Relaxed structures: La2CH2

Hydrostatic pressure was applied to La2CH2. The atoms and the lattice relaxed at each pressure.

La2CH2 (I-4m2), unstable to distortion according to a learned potential, relaxed in LAK (VASP):
{"group": "I-4m2", "cell": {"a": 4.352, "c": 14.257}, "sites": [["C", "2b", 0, 0, 0.5], ["H", "2a", 0, 0, 0], ["H", "2c", 0, 0.5, 0.25], ["La", "4f", 0, 0.5, 0.0823]]}

La2CH2 (I-4m2), at 2 GPa, relaxed in r2SCAN (VASP):
{"group": "I-4m2", "cell": {"a": 4.158, "c": 14.269}, "sites": [["C", "2b", 0, 0, 0.5], ["H", "2a", 0, 0, 0], ["H", "2c", 0, 0.5, 0.25], ["La", "4f", 0, 0.5, 0.0858]]}

La2CH2 (I-4m2), at 2 GPa, relaxed in PBEsol (VASP):
{"group": "I-4m2", "cell": {"a": 4.062, "c": 14.287}, "sites": [["C", "2b", 0, 0, 0.5], ["H", "2a", 0, 0, 0], ["H", "2c", 0, 0.5, 0.25], ["La", "4f", 0, 0.5, 0.0873]]}

La2CH2 (I-4m2), at 2 GPa, relaxed in LAK (VASP):
{"group": "I-4m2", "cell": {"a": 4.226, "c": 14.225}, "sites": [["C", "2b", 0, 0, 0.5], ["H", "2a", 0, 0, 0], ["H", "2c", 0, 0.5, 0.25], ["La", "4f", 0, 0.5, 0.0851]]}

La2CH2 (I-4m2), at 4 GPa, relaxed in r2SCAN (VASP):
{"group": "I-4m2", "cell": {"a": 4.05, "c": 14.248}, "sites": [["C", "2b", 0, 0, 0.5], ["H", "2a", 0, 0, 0], ["H", "2c", 0, 0.5, 0.25], ["La", "4f", 0, 0.5, 0.0881]]}

La2CH2 (I-4m2), at 4 GPa, relaxed in PBEsol (VASP):
{"group": "I-4m2", "cell": {"a": 3.945, "c": 14.296}, "sites": [["C", "2b", 0, 0, 0.5], ["H", "2a", 0, 0, 0], ["H", "2c", 0, 0.5, 0.25], ["La", "4f", 0, 0.5, 0.0897]]}

La2CH2 (I-4m2), at 4 GPa, relaxed in LAK (VASP):
{"group": "I-4m2", "cell": {"a": 4.118, "c": 14.209}, "sites": [["C", "2b", 0, 0, 0.5], ["H", "2a", 0, 0, 0], ["H", "2c", 0, 0.5, 0.25], ["La", "4f", 0, 0.5, 0.0873]]}

La2CH2 (I-4m2), at 6 GPa, relaxed in r2SCAN (VASP):
{"group": "I-4m2", "cell": {"a": 3.94, "c": 14.266}, "sites": [["C", "2b", 0, 0, 0.5], ["H", "2a", 0, 0, 0], ["H", "2c", 0, 0.5, 0.25], ["La", "4f", 0, 0.5, 0.0903]]}

La2CH2 (I-4m2), at 6 GPa, relaxed in PBEsol (VASP):
{"group": "I-4m2", "cell": {"a": 3.823, "c": 14.337}, "sites": [["C", "2b", 0, 0, 0.5], ["H", "2a", 0, 0, 0], ["H", "2c", 0, 0.5, 0.25], ["La", "4f", 0, 0.5, 0.0923]]}

La2CH2 (I-4m2), at 6 GPa, relaxed in LAK (VASP):
{"group": "I-4m2", "cell": {"a": 4.008, "c": 14.232}, "sites": [["C", "2b", 0, 0, 0.5], ["H", "2a", 0, 0, 0], ["H", "2c", 0, 0.5, 0.25], ["La", "4f", 0, 0.5, 0.0895]]}

La2CH2 (I-4m2), at 8 GPa, relaxed in r2SCAN (VASP):
{"group": "I-4m2", "cell": {"a": 3.83, "c": 14.309}, "sites": [["C", "2b", 0, 0, 0.5], ["H", "2a", 0, 0, 0], ["H", "2c", 0, 0.5, 0.25], ["La", "4f", 0, 0.5, 0.0926]]}

La2CH2 (I-4m2), at 8 GPa, relaxed in PBEsol (VASP):
{"group": "I-4m2", "cell": {"a": 3.695, "c": 14.406}, "sites": [["C", "2b", 0, 0, 0.5], ["H", "2a", 0, 0, 0], ["H", "2c", 0, 0.5, 0.25], ["La", "4f", 0, 0.5, 0.095]]}

La2CH2 (I-4m2), at 8 GPa, relaxed in LAK (VASP):
{"group": "I-4m2", "cell": {"a": 3.897, "c": 14.277}, "sites": [["C", "2b", 0, 0, 0.5], ["H", "2a", 0, 0, 0], ["H", "2c", 0, 0.5, 0.25], ["La", "4f", 0, 0.5, 0.0917]]}
